Relaxed structures from a DFT study of Zr on Al's site at the inversion domain boundary of the type IDB* on (10-10) in AlN (P63mc)

They can include metastable forms and reference structures, such as a clean host or a free molecule. Learned potentials proposed many of the starting structures, and made any amorphous part.

A guest at one site (Al167N168Zr, charge +1), relaxed in r2SCAN:
336
Lattice="9.3213 0 0 0 9.9579 0 0 0 37.7299" pbc="T T T"
N 3.123 3.04 0.843
N 9.304 3.04 0.843
Al 3.122 4.934 0.839
Al 6.214 4.934 0.848
Al 9.306 4.934 0.839
Al 3.14 9.907 0.786
Al 6.214 9.914 0.844
Al 9.288 9.907 0.786
N 6.214 3.03 0.857
N 0.003 8.01 0.857
N 3.103 8.01 0.857
N 6.214 8.017 0.861
N 1.553 0.594 1.597
Al 4.664 2.447 1.749
Al 7.763 2.447 1.749
Al 1.553 2.5 1.693
Al 1.553 7.371 1.717
Al 4.663 7.421 1.75
Al 7.764 7.421 1.75
N 4.653 0.538 1.764
N 7.775 0.538 1.764
N 1.553 5.481 1.755
N 4.662 5.526 1.759
N 7.765 5.526 1.759
N 4.674 3.042 3.547
N 7.753 3.042 3.547
Al 4.674 4.936 3.549
Al 7.754 4.936 3.549
Zr 1.553 0.026 3.555
N 1.553 2.952 3.554
Al 1.553 4.908 3.556
N 1.553 7.911 3.554
N 4.656 8.008 3.557
N 7.772 8.008 3.557
Al 4.711 9.906 3.559
Al 7.717 9.906 3.559
N 6.214 0.548 4.471
N 3.236 0.597 4.542
N 9.192 0.597 4.542
Al 6.214 2.447 4.459
Al 3.154 2.501 4.485
Al 9.274 2.501 4.485
N 3.109 5.481 4.459
N 6.214 5.527 4.459
N 9.318 5.481 4.459
Al 3.134 7.368 4.471
Al 6.214 7.417 4.46
Al 9.293 7.368 4.471
N 3.109 8.02 6.243
N 6.214 8.026 6.247
N 9.319 8.02 6.243
N 6.214 3.043 6.251
N 3.111 3.051 6.272
N 9.317 3.051 6.272
Al 3.11 4.935 6.287
Al 6.214 4.935 6.269
Al 9.318 4.935 6.287
Al 3.14 9.907 6.335
Al 6.214 9.915 6.285
Al 9.288 9.907 6.335
N 1.553 0.537 7.125
Al 1.553 2.464 7.139
Al 4.668 2.463 7.148
Al 7.76 2.463 7.149
N 1.553 5.525 7.128
N 4.664 5.523 7.129
N 7.764 5.523 7.129
Al 1.553 7.439 7.132
Al 4.667 7.438 7.135
Al 7.76 7.438 7.135
N 4.678 0.542 7.164
N 7.75 0.542 7.164
Al 1.553 0.645 9.031
Al 4.667 0.65 9.046
Al 7.76 0.65 9.046
N 1.553 2.562 9.005
N 4.663 2.57 9.014
N 7.765 2.57 9.014
Al 1.553 5.627 9.022
Al 4.661 5.624 9.023
Al 7.767 5.624 9.023
N 1.553 7.549 8.999
N 4.661 7.546 9.002
N 7.767 7.546 9.002
N 0 0.059 9.882
N 3.106 0.059 9.882
N 6.214 0.057 9.898
Al 0.001 3.15 9.883
Al 3.106 3.15 9.883
Al 6.214 3.154 9.89
N 0.001 5.039 9.876
N 3.106 5.039 9.876
N 6.214 5.041 9.88
Al 3.108 8.127 9.88
Al 6.214 8.126 9.883
Al 9.32 8.127 9.88
Al 0.001 0.658 11.69
Al 3.106 0.658 11.69
Al 6.214 0.658 11.698
N 0 2.555 11.67
N 3.106 2.555 11.67
N 6.214 2.555 11.675
Al 0 5.637 11.685
Al 3.107 5.637 11.685
Al 6.214 5.637 11.688
N 0 7.533 11.667
N 3.107 7.533 11.667
N 6.214 7.533 11.67
N 1.553 0.063 12.567
N 4.658 0.064 12.569
N 7.769 0.064 12.569
Al 1.553 3.143 12.575
Al 4.659 3.143 12.576
Al 7.768 3.143 12.576
N 1.553 5.043 12.564
N 4.66 5.043 12.564
N 7.768 5.043 12.564
Al 1.553 8.121 12.573
Al 4.66 8.121 12.574
Al 7.768 8.121 12.574
Al 1.553 0.653 14.369
Al 4.659 0.653 14.371
Al 7.768 0.653 14.371
N 1.553 2.552 14.359
N 4.66 2.552 14.36
N 7.768 2.552 14.36
Al 1.553 5.632 14.367
Al 4.66 5.632 14.368
Al 7.768 5.632 14.368
N 1.553 7.531 14.357
N 4.66 7.531 14.358
N 7.768 7.531 14.358
N 0 0.062 15.255
N 3.106 0.062 15.255
N 6.214 0.062 15.254
Al 0 3.142 15.262
Al 3.106 3.142 15.262
Al 6.214 3.142 15.261
N 0 5.041 15.253
N 3.107 5.041 15.253
N 6.214 5.041 15.252
Al 0 8.12 15.261
Al 3.107 8.12 15.261
Al 6.214 8.12 15.26
N 0 2.551 17.047
N 3.107 2.551 17.047
N 6.214 2.551 17.047
N 0 7.53 17.046
N 3.107 7.53 17.046
N 6.214 7.53 17.046
Al 0 0.652 17.053
Al 3.107 0.652 17.053
Al 6.214 0.652 17.053
Al 0 5.631 17.052
Al 3.107 5.631 17.052
Al 6.214 5.631 17.052
N 1.553 0.061 17.942
N 4.66 0.061 17.941
N 7.767 0.061 17.941
Al 1.553 3.141 17.946
Al 4.66 3.141 17.946
Al 7.767 3.141 17.946
N 1.553 5.04 17.941
N 4.66 5.04 17.941
N 7.767 5.04 17.941
Al 1.553 8.12 17.946
Al 4.66 8.12 17.946
Al 7.767 8.12 17.946
Al 1.553 0.651 19.738
Al 4.66 0.651 19.737
Al 7.767 0.651 19.737
N 1.553 2.551 19.735
N 4.66 2.551 19.734
N 7.767 2.551 19.734
Al 1.553 5.63 19.737
Al 4.66 5.63 19.737
Al 7.767 5.63 19.737
N 1.553 7.53 19.734
N 4.66 7.53 19.734
N 7.767 7.53 19.734
N 0 0.062 20.629
N 3.107 0.062 20.629
N 6.214 0.062 20.629
Al 0 3.142 20.63
Al 3.107 3.142 20.63
Al 6.214 3.142 20.63
N 0 5.041 20.628
N 3.107 5.041 20.628
N 6.214 5.041 20.628
Al 0 8.12 20.63
Al 3.107 8.12 20.63
Al 6.214 8.12 20.63
Al 0 0.651 22.423
Al 3.107 0.651 22.423
Al 6.214 0.651 22.423
N 0 2.552 22.422
N 3.107 2.552 22.422
N 6.214 2.552 22.422
Al 0 5.63 22.423
Al 3.107 5.63 22.423
Al 6.214 5.63 22.423
N 0 7.531 22.422
N 3.107 7.531 22.422
N 6.214 7.531 22.422
N 1.553 0.063 23.316
N 4.66 0.063 23.316
N 7.767 0.063 23.316
Al 1.553 3.146 23.31
Al 4.66 3.146 23.31
Al 7.767 3.146 23.31
N 1.553 5.042 23.316
N 4.66 5.042 23.316
N 7.767 5.042 23.316
Al 1.553 8.124 23.31
Al 4.66 8.124 23.31
Al 7.767 8.124 23.31
Al 1.553 0.658 25.112
Al 4.66 0.658 25.113
Al 7.767 0.658 25.113
N 1.553 2.547 25.107
N 4.66 2.547 25.107
N 7.767 2.547 25.107
Al 1.553 5.637 25.113
Al 4.66 5.637 25.113
Al 7.767 5.637 25.113
N 1.553 7.526 25.107
N 4.66 7.526 25.107
N 7.767 7.526 25.107
N 0 0.075 25.977
N 3.107 0.075 25.977
N 6.214 0.075 25.977
Al 0 3.134 25.969
Al 3.107 3.134 25.969
Al 6.214 3.134 25.969
N 0 5.054 25.978
N 3.107 5.054 25.978
N 6.214 5.054 25.978
Al 0 8.112 25.969
Al 3.107 8.112 25.969
Al 6.214 8.112 25.969
N 0 3.037 27.853
N 3.106 3.037 27.853
N 6.214 3.037 27.853
Al 0 4.957 27.852
Al 3.107 4.957 27.852
Al 6.214 4.957 27.852
N 0 8.016 27.853
N 3.107 8.016 27.853
N 6.214 8.016 27.853
Al 0 9.936 27.851
Al 3.106 9.936 27.851
Al 6.214 9.936 27.851
N 1.553 0.564 28.723
N 4.66 0.564 28.722
N 7.768 0.564 28.722
Al 1.553 2.453 28.708
Al 4.66 2.453 28.707
Al 7.768 2.453 28.707
N 1.553 5.543 28.725
N 4.66 5.543 28.724
N 7.768 5.543 28.724
Al 1.553 7.432 28.708
Al 4.66 7.432 28.708
Al 7.768 7.432 28.708
N 1.553 3.045 30.515
N 4.66 3.045 30.514
N 7.768 3.045 30.514
Al 1.553 4.942 30.512
Al 4.66 4.942 30.511
Al 7.768 4.942 30.511
N 1.553 8.024 30.516
N 4.66 8.024 30.515
N 7.768 8.024 30.515
Al 1.553 9.92 30.51
Al 4.66 9.92 30.508
Al 7.768 9.92 30.508
N -0.001 0.555 31.407
N 3.107 0.555 31.407
N 6.214 0.555 31.403
Al 0 2.456 31.398
Al 3.107 2.456 31.398
Al 6.214 2.456 31.396
N 0 5.534 31.411
N 3.107 5.534 31.411
N 6.214 5.534 31.409
Al -0.001 7.434 31.399
Al 3.107 7.434 31.399
Al 6.214 7.434 31.397
N -0.001 3.043 33.203
N 3.107 3.043 33.203
N 6.214 3.044 33.199
Al -0.001 4.941 33.194
Al 3.107 4.941 33.194
Al 6.214 4.942 33.192
N -0.001 8.021 33.205
N 3.107 8.021 33.205
N 6.214 8.021 33.202
Al 3.108 9.92 33.188
Al 6.214 9.92 33.182
Al 9.32 9.92 33.188
N 1.553 0.553 34.09
N 4.665 0.553 34.089
N 7.763 0.553 34.089
Al 1.553 2.452 34.084
Al 4.663 2.453 34.083
Al 7.765 2.453 34.083
N 1.553 5.53 34.101
N 4.661 5.531 34.1
N 7.767 5.531 34.1
Al 1.553 7.43 34.086
Al 4.661 7.429 34.086
Al 7.766 7.429 34.086
N 1.553 3.037 35.894
N 4.665 3.041 35.888
N 7.763 3.041 35.888
Al 1.553 4.937 35.882
Al 4.663 4.939 35.88
Al 7.764 4.939 35.88
N 1.553 8.018 35.894
N 4.663 8.017 35.894
N 7.765 8.017 35.894
Al 1.553 9.918 35.866
Al 4.671 9.915 35.863
Al 7.757 9.915 35.863
N 3.119 0.549 36.757
N 6.214 0.547 36.792
N 9.308 0.549 36.757
Al 3.113 2.45 36.765
Al 6.214 2.45 36.778
Al 9.314 2.45 36.765
N 3.108 5.528 36.79
N 6.214 5.526 36.796
N 9.32 5.528 36.79
Al 3.109 7.423 36.77
Al 6.214 7.425 36.782
Al 9.319 7.423 36.77

A guest at one site (Al167N168Zr, charge +1), relaxed in r2SCAN:
336
Lattice="9.3213 0 0 0 9.9579 0 0 0 37.7299" pbc="T T T"
Zr -0.001 0.024 0.861
N -0.001 2.95 0.862
N 3.12 3.04 0.856
N 6.2 3.04 0.856
Al -0.001 4.905 0.864
Al 3.12 4.933 0.857
Al 6.2 4.933 0.857
N -0.001 7.911 0.863
N 3.102 8.006 0.867
N 6.218 8.006 0.867
Al 3.157 9.903 0.867
Al 6.163 9.903 0.867
N 4.66 0.546 1.78
Al 4.66 2.447 1.773
Al 1.6 2.501 1.798
Al 7.72 2.501 1.798
N 1.555 5.48 1.769
N 4.66 5.525 1.769
N 7.765 5.48 1.769
Al 1.58 7.369 1.786
Al 4.66 7.418 1.776
Al 7.74 7.369 1.786
N 1.683 0.594 1.85
N 7.637 0.594 1.85
N 1.556 3.042 3.584
N 4.66 3.034 3.563
N 7.764 3.042 3.584
Al 1.555 4.936 3.59
Al 4.66 4.937 3.573
Al 7.765 4.936 3.59
N 1.555 8.01 3.558
N 4.66 8.017 3.562
N 7.765 8.01 3.558
Al 1.587 9.909 3.636
Al 4.66 9.918 3.589
Al 7.734 9.909 3.636
N -0.001 0.542 4.459
N 3.123 0.55 4.496
N 6.197 0.55 4.496
Al -0.001 2.446 4.475
Al 3.114 2.448 4.482
Al 6.206 2.448 4.482
N -0.001 5.529 4.463
N 3.11 5.528 4.464
N 6.211 5.528 4.464
Al -0.001 7.422 4.47
Al 3.113 7.421 4.474
Al 6.207 7.421 4.474
N -0.001 3.047 6.256
N 3.109 3.051 6.262
N 6.211 3.051 6.262
Al -0.001 4.938 6.279
Al 3.108 4.94 6.28
Al 6.212 4.94 6.28
N -0.001 8.029 6.25
N 3.107 8.027 6.255
N 6.213 8.027 6.255
Al -0.001 9.917 6.288
Al 3.114 9.916 6.301
Al 6.207 9.916 6.301
N 1.552 0.546 7.133
N 4.66 0.546 7.15
N 7.768 0.546 7.133
Al 1.554 2.467 7.138
Al 4.66 2.467 7.145
Al 7.766 2.467 7.138
N 1.553 5.524 7.128
N 4.66 5.525 7.131
N 7.768 5.524 7.128
Al 1.553 7.443 7.134
Al 4.66 7.442 7.138
Al 7.768 7.443 7.134
Al 1.552 0.647 9.025
Al 4.66 0.649 9.034
Al 7.768 0.647 9.025
N 1.553 2.567 9.006
N 4.66 2.569 9.012
N 7.767 2.567 9.006
Al 1.553 5.625 9.02
Al 4.66 5.624 9.022
Al 7.767 5.625 9.02
N 1.553 7.545 9.002
N 4.66 7.545 9.005
N 7.768 7.545 9.002
N -0.001 0.059 9.879
N 3.105 0.059 9.881
N 6.215 0.059 9.881
Al -0.001 3.149 9.879
Al 3.106 3.15 9.881
Al 6.215 3.15 9.881
N -0.001 5.038 9.876
N 3.106 5.039 9.877
N 6.215 5.039 9.877
Al -0.001 8.127 9.877
Al 3.106 8.127 9.878
Al 6.214 8.127 9.878
Al -0.001 0.658 11.683
Al 3.106 0.658 11.685
Al 6.215 0.658 11.685
N -0.001 2.554 11.668
N 3.106 2.554 11.669
N 6.214 2.554 11.669
Al -0.001 5.637 11.681
Al 3.106 5.637 11.682
Al 6.214 5.637 11.682
N -0.001 7.533 11.666
N 3.106 7.533 11.667
N 6.214 7.533 11.667
N 1.552 0.064 12.564
N 4.66 0.064 12.563
N 7.768 0.064 12.564
Al 1.553 3.143 12.57
Al 4.66 3.142 12.569
Al 7.768 3.143 12.57
N 1.553 5.043 12.562
N 4.66 5.043 12.562
N 7.768 5.043 12.562
Al 1.553 8.121 12.569
Al 4.66 8.121 12.568
Al 7.768 8.121 12.569
Al 1.553 0.653 14.363
Al 4.66 0.653 14.363
Al 7.767 0.653 14.363
N 1.553 2.552 14.356
N 4.66 2.552 14.356
N 7.767 2.552 14.356
Al 1.553 5.632 14.362
Al 4.66 5.632 14.362
Al 7.767 5.632 14.362
N 1.553 7.531 14.356
N 4.66 7.531 14.355
N 7.767 7.531 14.356
N 3.107 5.041 15.25
N 6.214 5.041 15.25
N -0.001 0.062 15.251
N 3.107 0.062 15.251
N 6.214 0.062 15.251
Al -0.001 3.142 15.256
Al 3.107 3.142 15.255
Al 6.214 3.142 15.255
N -0.001 5.041 15.25
Al -0.001 8.121 15.255
Al 3.107 8.121 15.255
Al 6.214 8.121 15.255
Al -0.001 0.652 17.047
Al 3.107 0.652 17.047
Al 6.214 0.652 17.047
N -0.001 2.551 17.044
N 3.107 2.551 17.044
N 6.214 2.551 17.044
Al -0.001 5.631 17.046
Al 3.107 5.631 17.046
Al 6.214 5.631 17.046
N -0.001 7.53 17.044
N 3.107 7.53 17.043
N 6.214 7.53 17.043
N 1.553 0.062 17.938
N 4.66 0.062 17.938
N 7.767 0.062 17.938
Al 1.553 3.142 17.94
Al 4.66 3.142 17.94
Al 7.767 3.142 17.94
N 1.553 5.041 17.938
N 4.66 5.041 17.938
N 7.767 5.041 17.938
Al 1.553 8.12 17.94
Al 4.66 8.12 17.94
Al 7.767 8.12 17.94
Al 1.553 0.652 19.731
Al 4.66 0.652 19.731
Al 7.767 0.652 19.731
N 1.553 2.552 19.731
N 4.66 2.552 19.731
N 7.767 2.552 19.731
Al 1.553 5.631 19.731
Al 4.66 5.631 19.731
Al 7.767 5.631 19.731
N 1.553 7.531 19.731
N 4.66 7.531 19.731
N 7.767 7.531 19.731
N -0.001 0.063 20.625
N 3.106 0.063 20.625
N 6.214 0.063 20.625
Al -0.001 3.143 20.624
Al 3.106 3.143 20.624
Al 6.214 3.143 20.624
N -0.001 5.042 20.626
N 3.106 5.042 20.626
N 6.214 5.042 20.626
Al -0.001 8.121 20.624
Al 3.106 8.121 20.624
Al 6.214 8.121 20.624
Al -0.001 0.653 22.417
Al 3.106 0.653 22.417
Al 6.214 0.653 22.417
N -0.001 2.553 22.419
N 3.106 2.553 22.419
N 6.214 2.553 22.419
Al -0.001 5.631 22.417
Al 3.106 5.631 22.417
Al 6.214 5.631 22.417
N -0.001 7.532 22.419
N 3.106 7.532 22.419
N 6.214 7.532 22.419
N 1.553 0.065 23.313
N 4.66 0.065 23.313
N 7.767 0.065 23.313
Al 1.553 3.147 23.304
Al 4.66 3.147 23.304
Al 7.767 3.147 23.304
N 1.553 5.043 23.314
N 4.66 5.043 23.313
N 7.767 5.043 23.314
Al 1.553 8.126 23.304
Al 4.66 8.126 23.304
Al 7.767 8.126 23.304
Al 1.553 0.659 25.106
Al 4.66 0.659 25.106
Al 7.767 0.659 25.106
N 1.553 2.548 25.104
N 4.66 2.548 25.104
N 7.767 2.548 25.104
Al 1.553 5.638 25.107
Al 4.66 5.638 25.107
Al 7.767 5.638 25.107
N 1.552 7.527 25.104
N 4.66 7.527 25.104
N 7.767 7.527 25.104
N -0.001 0.076 25.974
N 3.106 0.076 25.973
N 6.214 0.076 25.973
Al -0.001 3.136 25.964
Al 3.106 3.136 25.963
Al 6.214 3.136 25.963
N -0.001 5.056 25.976
N 3.106 5.056 25.975
N 6.214 5.056 25.975
Al -0.001 8.114 25.964
Al 3.106 8.114 25.963
Al 6.214 8.114 25.963
N 3.106 3.039 27.85
N 6.214 3.039 27.85
Al -0.001 4.958 27.848
Al 3.106 4.958 27.847
Al 6.214 4.958 27.847
N 3.106 8.017 27.85
N 6.214 8.017 27.85
Al -0.001 9.937 27.845
Al 3.106 9.937 27.843
Al 6.214 9.937 27.843
N -0.001 3.038 27.851
N -0.001 8.017 27.851
N 1.553 0.564 28.719
N 4.66 0.565 28.715
N 7.767 0.564 28.719
Al 1.553 2.453 28.702
Al 4.66 2.454 28.7
Al 7.767 2.453 28.702
N 1.553 5.543 28.724
N 4.66 5.543 28.722
N 7.767 5.543 28.724
Al 1.553 7.432 28.703
Al 4.66 7.432 28.701
Al 7.767 7.432 28.703
N 1.553 3.044 30.513
N 4.66 3.045 30.509
N 7.767 3.044 30.513
Al 1.553 4.94 30.508
Al 4.66 4.941 30.506
Al 7.767 4.94 30.508
N 1.553 8.022 30.514
N 4.66 8.022 30.512
N 7.766 8.022 30.514
Al 1.554 9.919 30.502
Al 4.66 9.918 30.496
Al 7.766 9.919 30.502
N -0.001 0.554 31.4
N 3.111 0.554 31.398
N 6.209 0.554 31.398
Al -0.001 2.454 31.392
Al 3.109 2.455 31.391
Al 6.211 2.455 31.391
N -0.001 5.531 31.411
N 3.107 5.532 31.409
N 6.213 5.532 31.409
Al -0.001 7.432 31.394
Al 3.108 7.431 31.394
Al 6.212 7.431 31.394
N -0.001 3.038 33.203
N 3.111 3.041 33.198
N 6.209 3.041 33.198
Al -0.001 4.938 33.192
Al 3.109 4.939 33.19
Al 6.21 4.939 33.19
N -0.001 8.019 33.204
N 3.109 8.017 33.203
N 6.211 8.017 33.203
Al -0.001 9.918 33.176
Al 3.117 9.915 33.173
Al 6.203 9.915 33.173
N 1.566 0.549 34.066
N 4.66 0.547 34.101
N 7.754 0.549 34.066
Al 1.56 2.45 34.074
Al 4.66 2.45 34.087
Al 7.76 2.45 34.074
N 1.554 5.528 34.1
N 4.66 5.526 34.105
N 7.766 5.528 34.1
Al 1.555 7.423 34.08
Al 4.66 7.425 34.091
Al 7.765 7.423 34.08
Al 1.586 9.906 35.824
Al 7.734 9.906 35.824
N 1.57 3.04 35.882
N 4.66 3.029 35.896
N 7.75 3.04 35.882
Al 1.568 4.933 35.878
Al 4.66 4.933 35.888
Al 7.752 4.933 35.878
N 1.55 8.009 35.897
N 4.66 8.017 35.9
N 7.77 8.009 35.897
Al 4.66 9.913 35.883
N -0.001 0.594 36.635
Al -0.001 2.5 36.732
N 3.099 0.537 36.803
N 6.221 0.537 36.803
Al 3.11 2.446 36.789
Al 6.21 2.446 36.789
N -0.001 5.48 36.795
N 3.108 5.525 36.798
N 6.211 5.525 36.798
Al -0.001 7.37 36.757
Al 3.11 7.42 36.79
Al 6.21 7.42 36.79

A guest at one site (Al167N168Zr, charge +1), relaxed in r2SCAN:
336
Lattice="9.3213 0 0 0 9.9579 0 0 0 37.7299" pbc="T T T"
N 0 3.041 0.862
N 3.107 3.041 0.862
N 6.214 3.041 0.862
Al 0 4.94 0.859
Al 3.107 4.94 0.859
Al 6.214 4.94 0.859
N 0 8.02 0.862
N 3.107 8.02 0.862
N 6.214 8.02 0.862
Al 0 9.919 0.859
Al 3.107 9.919 0.859
Al 6.214 9.919 0.859
N 1.553 0.551 1.756
N 4.661 0.551 1.756
N 7.768 0.551 1.756
Al 1.553 2.45 1.752
Al 4.661 2.45 1.752
Al 7.768 2.45 1.752
N 1.553 5.53 1.757
N 4.661 5.53 1.757
N 7.768 5.53 1.757
Al 1.553 7.429 1.752
Al 4.661 7.429 1.752
Al 7.768 7.429 1.752
N 1.553 3.039 3.55
N 4.661 3.039 3.55
N 7.768 3.039 3.55
Al 1.553 4.94 3.545
Al 4.661 4.94 3.545
Al 7.768 4.94 3.545
N 1.553 8.018 3.55
N 4.661 8.018 3.55
N 7.768 8.018 3.55
Al 1.553 9.919 3.544
Al 4.661 9.919 3.544
Al 7.768 9.919 3.544
N 0 0.549 4.444
N 3.107 0.549 4.442
N 6.215 0.549 4.442
Al 0 2.445 4.432
Al 3.107 2.445 4.431
Al 6.214 2.445 4.431
N 0 5.528 4.445
N 3.107 5.528 4.444
N 6.214 5.528 4.444
Al 0 7.424 4.432
Al 3.107 7.424 4.432
Al 6.214 7.424 4.432
N 0 3.044 6.235
N 3.106 3.044 6.234
N 6.215 3.044 6.234
Al 0 4.933 6.236
Al 3.107 4.933 6.235
Al 6.215 4.933 6.235
N 0 8.023 6.236
N 3.107 8.022 6.235
N 6.214 8.022 6.235
Al 0 9.912 6.234
Al 3.107 9.912 6.233
Al 6.215 9.912 6.233
N 1.554 0.537 7.104
N 4.661 0.539 7.1
N 7.767 0.537 7.104
Al 1.554 2.458 7.092
Al 4.661 2.459 7.089
Al 7.768 2.458 7.092
N 1.554 5.515 7.108
N 4.661 5.514 7.106
N 7.768 5.515 7.108
Al 1.554 7.435 7.092
Al 4.661 7.434 7.09
Al 7.768 7.435 7.092
Al 1.555 0.634 8.972
Al 4.661 0.635 8.965
Al 7.767 0.634 8.972
N 1.554 2.554 8.982
N 4.661 2.555 8.979
N 7.767 2.554 8.982
Al 1.554 5.614 8.978
Al 4.661 5.613 8.975
Al 7.767 5.614 8.978
N 1.554 7.533 8.982
N 4.661 7.531 8.978
N 7.767 7.533 8.982
N 0 0.049 9.846
N 3.111 0.049 9.845
N 6.21 0.049 9.845
Al 0 3.14 9.831
Al 3.108 3.141 9.831
Al 6.213 3.141 9.831
Al 0 8.118 9.83
Al 3.109 8.117 9.829
Al 6.212 8.117 9.829
N 0 5.03 9.857
N 3.108 5.029 9.856
N 6.214 5.029 9.856
Al 0 0.653 11.624
Al 3.118 0.656 11.621
Al 6.203 0.656 11.621
N 0 2.55 11.647
N 3.11 2.552 11.646
N 6.211 2.552 11.646
Al 0 5.633 11.64
Al 3.11 5.632 11.638
Al 6.211 5.632 11.638
N 0 7.531 11.647
N 3.111 7.528 11.641
N 6.21 7.528 11.641
N 1.566 0.062 12.509
N 4.661 0.063 12.544
N 7.755 0.062 12.509
Al 1.556 3.144 12.521
Al 4.661 3.143 12.533
Al 7.766 3.144 12.521
N 1.555 5.041 12.543
N 4.661 5.043 12.548
N 7.767 5.041 12.543
Al 1.56 8.118 12.516
Al 4.661 8.118 12.529
Al 7.761 8.118 12.516
Al 1.587 0.664 14.268
Al 4.661 0.657 14.326
Al 7.734 0.664 14.268
N 1.55 2.561 14.34
N 4.661 2.553 14.343
N 7.771 2.561 14.34
Al 1.569 5.637 14.322
Al 4.661 5.637 14.331
Al 7.753 5.637 14.322
N 1.57 7.53 14.326
N 4.661 7.54 14.339
N 7.751 7.53 14.326
N 0 0.018 15.077
N 3.099 0.075 15.246
N 6.222 0.075 15.246
Al 3.11 3.149 15.233
Al 6.211 3.149 15.233
Al 0 3.199 15.2
N 3.109 5.045 15.242
N 6.212 5.045 15.242
N 0 5.09 15.238
Al 0 8.07 15.175
Al 3.111 8.123 15.232
Al 6.21 8.123 15.232
Zr 0 0.589 17.033
Al 3.158 0.668 17.04
Al 6.164 0.668 17.04
N 3.103 2.565 17.04
N 6.218 2.565 17.04
N 0 2.659 17.036
Al 3.121 5.638 17.03
Al 6.201 5.638 17.03
Al 0 5.666 17.037
N 3.121 7.531 17.029
N 6.2 7.531 17.029
N 0 7.621 17.035
N 4.661 5.046 17.942
N 1.556 5.091 17.942
N 7.766 5.091 17.942
Al 4.661 8.123 17.947
N 1.683 0.019 18.023
N 7.638 0.019 18.023
N 4.661 0.067 17.953
Al 1.581 3.201 17.96
Al 4.661 3.153 17.95
Al 7.74 3.201 17.96
Al 1.6 8.07 17.972
Al 7.721 8.07 17.972
N 1.556 2.562 19.731
N 4.661 2.555 19.736
N 7.765 2.562 19.731
Al 4.661 5.636 19.745
N 4.661 7.538 19.736
Al 1.587 0.664 19.808
Al 4.661 0.655 19.76
Al 7.734 0.664 19.808
Al 1.556 5.637 19.762
Al 7.765 5.637 19.762
N 1.557 7.53 19.757
N 7.764 7.53 19.757
N 0 0.072 20.632
Al 0 3.148 20.648
N 0 5.043 20.637
N 3.11 5.044 20.637
N 6.211 5.044 20.637
N 3.124 0.064 20.669
N 6.198 0.064 20.669
Al 3.114 3.149 20.652
Al 6.207 3.149 20.652
Al 0 8.123 20.653
Al 3.115 8.122 20.66
Al 6.207 8.122 20.66
N 0 2.551 22.428
N 3.108 2.553 22.433
N 6.214 2.553 22.433
Al 0 5.631 22.447
Al 3.109 5.629 22.448
Al 6.213 5.629 22.448
N 0 7.533 22.433
N 3.109 7.529 22.438
N 6.212 7.529 22.438
Al 0 0.652 22.455
Al 3.115 0.653 22.468
Al 6.207 0.653 22.468
N 1.553 0.061 23.331
N 4.661 0.059 23.347
N 7.768 0.061 23.331
Al 1.553 3.144 23.335
Al 4.661 3.145 23.339
Al 7.768 3.144 23.335
N 1.553 5.04 23.326
N 4.661 5.039 23.33
N 7.768 5.04 23.326
Al 1.554 8.121 23.338
Al 4.661 8.12 23.344
Al 7.767 8.121 23.338
Al 1.553 0.651 25.145
Al 7.769 0.651 25.145
N 1.553 2.54 25.117
N 4.661 2.54 25.121
N 7.768 2.54 25.117
Al 1.553 5.629 25.14
Al 4.661 5.629 25.142
Al 7.768 5.629 25.14
N 1.554 7.519 25.12
N 4.661 7.517 25.125
N 7.768 7.519 25.12
Al 4.661 0.651 25.153
N 0 0.065 25.994
N 3.105 0.065 25.996
N 6.216 0.065 25.996
Al 0 3.125 25.996
Al 3.106 3.125 25.997
Al 6.215 3.125 25.997
N 0 5.044 25.991
N 3.106 5.044 25.991
N 6.215 5.044 25.991
Al 0 8.103 25.998
Al 3.106 8.103 25.999
Al 6.215 8.103 25.999
N 0 3.026 27.866
N 3.107 3.026 27.866
N 6.215 3.026 27.866
Al 0 4.946 27.88
Al 3.107 4.946 27.88
Al 6.215 4.946 27.88
N 0 8.004 27.867
N 3.107 8.004 27.869
N 6.215 8.004 27.869
Al 0 9.925 27.882
Al 3.106 9.924 27.884
Al 6.215 9.924 27.884
N 1.553 0.554 28.74
N 4.661 0.554 28.739
N 7.768 0.554 28.74
Al 1.553 2.443 28.737
Al 4.661 2.443 28.736
Al 7.768 2.443 28.737
N 1.553 5.533 28.738
N 4.661 5.533 28.738
N 7.768 5.533 28.738
Al 1.553 7.422 28.738
Al 4.661 7.422 28.738
Al 7.768 7.422 28.738
N 1.553 3.038 30.529
N 4.661 3.038 30.528
N 7.768 3.038 30.529
Al 1.553 4.934 30.54
Al 4.661 4.934 30.54
Al 7.768 4.934 30.54
N 1.553 8.017 30.529
N 4.661 8.017 30.529
N 7.768 8.017 30.529
Al 1.553 9.913 30.541
Al 4.661 9.913 30.541
Al 7.768 9.913 30.541
N 0 0.55 31.424
N 3.107 0.549 31.424
N 6.214 0.549 31.424
Al 0 2.45 31.427
Al 3.107 2.45 31.427
Al 6.214 2.45 31.427
N 0 5.528 31.423
N 3.107 5.528 31.423
N 6.214 5.528 31.423
Al 0 7.429 31.428
Al 3.107 7.429 31.427
Al 6.214 7.429 31.427
N 0 3.04 33.217
N 3.107 3.04 33.216
N 6.214 3.04 33.216
Al 0 4.939 33.22
Al 3.107 4.939 33.22
Al 6.214 4.939 33.22
N 0 8.019 33.217
N 3.107 8.019 33.217
N 6.214 8.019 33.217
Al 0 9.918 33.221
Al 3.107 9.918 33.22
Al 6.214 9.918 33.22
N 1.554 0.551 34.111
N 4.661 0.551 34.111
N 7.768 0.551 34.111
Al 1.554 2.45 34.113
Al 4.661 2.45 34.113
Al 7.768 2.45 34.113
N 1.554 5.53 34.111
N 4.661 5.53 34.111
N 7.768 5.53 34.111
Al 1.554 7.429 34.113
Al 4.661 7.429 34.113
Al 7.768 7.429 34.113
N 1.554 3.041 35.904
N 4.661 3.041 35.904
N 7.768 3.041 35.904
Al 1.554 4.94 35.904
Al 4.661 4.94 35.904
Al 7.768 4.94 35.904
N 1.554 8.02 35.904
N 4.661 8.02 35.904
N 7.768 8.02 35.904
Al 1.554 9.919 35.904
Al 4.661 9.919 35.904
Al 7.768 9.919 35.904
N 0 0.551 36.798
N 3.107 0.551 36.798
N 6.214 0.551 36.798
Al 0 2.451 36.798
Al 3.107 2.451 36.798
Al 6.214 2.451 36.798
N 0 5.53 36.799
N 3.107 5.53 36.799
N 6.214 5.53 36.799
Al 0 7.43 36.798
Al 3.107 7.43 36.798
Al 6.214 7.43 36.798
